Relaxed crystal structures

SrMnO(BO3) (Pnma), relaxed in r2SCAN+U:
{"group": "Pnma", "cell": {"a": 6.152, "b": 5.986, "c": 8.987}, "sites": [["Sr", "4c", 0.0143, 0.25, 0.3521], ["Mn", "4a", 0, 0, 0], ["B", "4c", 0.1936, 0.25, 0.7427], ["O", "4c", 0.1259, 0.25, 0.0889], ["O", "4c", 0.2323, 0.25, 0.5915], ["O", "8d", 0.1725, 0.0478, 0.8168]]}

BeMnCrO4 (P21/c), relaxed in r2SCAN+U:
{"group": "P2_1/c", "cell": {"a": 5.797, "b": 4.572, "c": 9.843, "beta": 92.95}, "sites": [["Be", "4e", 0.2381, 0.069, 0.4087], ["Mn", "4e", 0.2516, 0.5045, 0.2277], ["Cr", "2a", 0, 0, 0], ["Cr", "2b", 0.5, 0, 0], ["O", "4e", 0.0026, 0.2278, 0.3457], ["O", "4e", 0.2428, 0.7218, 0.4072], ["O", "4e", 0.2557, 0.2339, 0.5623], ["O", "4e", 0.4512, 0.2432, 0.3373]]}

BeFeCrO4 (Pnma), relaxed in r2SCAN+U:
{"group": "Pnma", "cell": {"a": 9.852, "b": 5.767, "c": 4.566}, "sites": [["Be", "4c", 0.0925, 0.25, 0.4278], ["Fe", "4c", 0.276, 0.25, 0.9877], ["Cr", "4a", 0, 0, 0], ["O", "4c", 0.0892, 0.25, 0.7727], ["O", "4c", 0.4394, 0.25, 0.2375], ["O", "8d", 0.1617, 0.0246, 0.2611]]}

MnMoBO4 (Pnma), relaxed in r2SCAN+U:
{"group": "Pnma", "cell": {"a": 10.463, "b": 6.11, "c": 4.605}, "sites": [["Mo", "4a", 0, 0, 0], ["Mn", "4c", 0.2811, 0.25, 0.9853], ["B", "4c", 0.0967, 0.25, 0.4253], ["O", "4c", 0.094, 0.25, 0.741], ["O", "4c", 0.4596, 0.25, 0.2], ["O", "8d", 0.1557, 0.0544, 0.2914]]}

MnMoBO4 (P21), relaxed in HSE06:
{"group": "P2_1", "cell": {"a": 5.828, "b": 4.644, "c": 10.587, "beta": 90.19}, "sites": [["Mn", "2a", 0.2474, 0, 0.0244], ["Mn", "2a", 0.2516, 0.4782, 0.5351], ["Mo", "2a", 0.0183, 0.4809, 0.2479], ["Mo", "2a", 0.4687, 0.4798, 0.2466], ["B", "2a", 0.2465, 0.9063, 0.3463], ["B", "2a", 0.2551, 0.5621, 0.8426], ["O", "2a", 0.0464, 0.7621, 0.4018], ["O", "2a", 0.0531, 0.6939, 0.9033], ["O", "2a", 0.2447, 0.8068, 0.2078], ["O", "2a", 0.2457, 0.2152, 0.3522], ["O", "2a", 0.255, 0.7017, 0.7107], ["O", "2a", 0.256, 0.2464, 0.8366], ["O", "2a", 0.4485, 0.7633, 0.4012], ["O", "2a", 0.4567, 0.6966, 0.9033]]}

Mn2BO4 (Pnma), relaxed in r2SCAN+U:
{"group": "Pnma", "cell": {"a": 10.147, "b": 6.068, "c": 4.519}, "sites": [["Mn", "4a", 0, 0, 0], ["Mn", "4c", 0.2799, 0.25, 0.9542], ["B", "4c", 0.0912, 0.25, 0.3993], ["O", "4c", 0.0915, 0.25, 0.7083], ["O", "4c", 0.4489, 0.25, 0.2496], ["O", "8d", 0.1499, 0.0501, 0.2557]]}

CuMnGeO4 (Pnma), relaxed in r2SCAN+U:
{"group": "Pnma", "cell": {"a": 10.418, "b": 6.245, "c": 4.997}, "sites": [["Cu", "4a", 0, 0, 0], ["Mn", "4c", 0.2794, 0.25, 0.9574], ["Ge", "4c", 0.0891, 0.25, 0.4129], ["O", "4c", 0.1008, 0.25, 0.7551], ["O", "4c", 0.4328, 0.25, 0.2339], ["O", "8d", 0.1524, 0.0242, 0.239]]}

MnMoBO4 (Pnma), relaxed in r2SCAN+U:
{"group": "Pnma", "cell": {"a": 10.27, "b": 6.088, "c": 4.624}, "sites": [["Mn", "4a", 0, 0, 0], ["Mo", "4c", 0.2771, 0.25, 0.9887], ["B", "4c", 0.0965, 0.25, 0.4286], ["O", "4c", 0.1007, 0.25, 0.7371], ["O", "4c", 0.4617, 0.25, 0.1925], ["O", "8d", 0.1651, 0.0544, 0.2852]]}

MnVBO4 (Pnma), relaxed in HSE06:
{"group": "Pnma", "cell": {"a": 10.043, "b": 5.754, "c": 4.58}, "sites": [["Mn", "4a", 0, 0, 0], ["V", "4c", 0.2797, 0.25, 0.9944], ["B", "4c", 0.1023, 0.25, 0.4395], ["O", "4c", 0.1078, 0.25, 0.7502], ["O", "4c", 0.4646, 0.25, 0.1764], ["O", "8d", 0.1745, 0.0476, 0.2964]]}
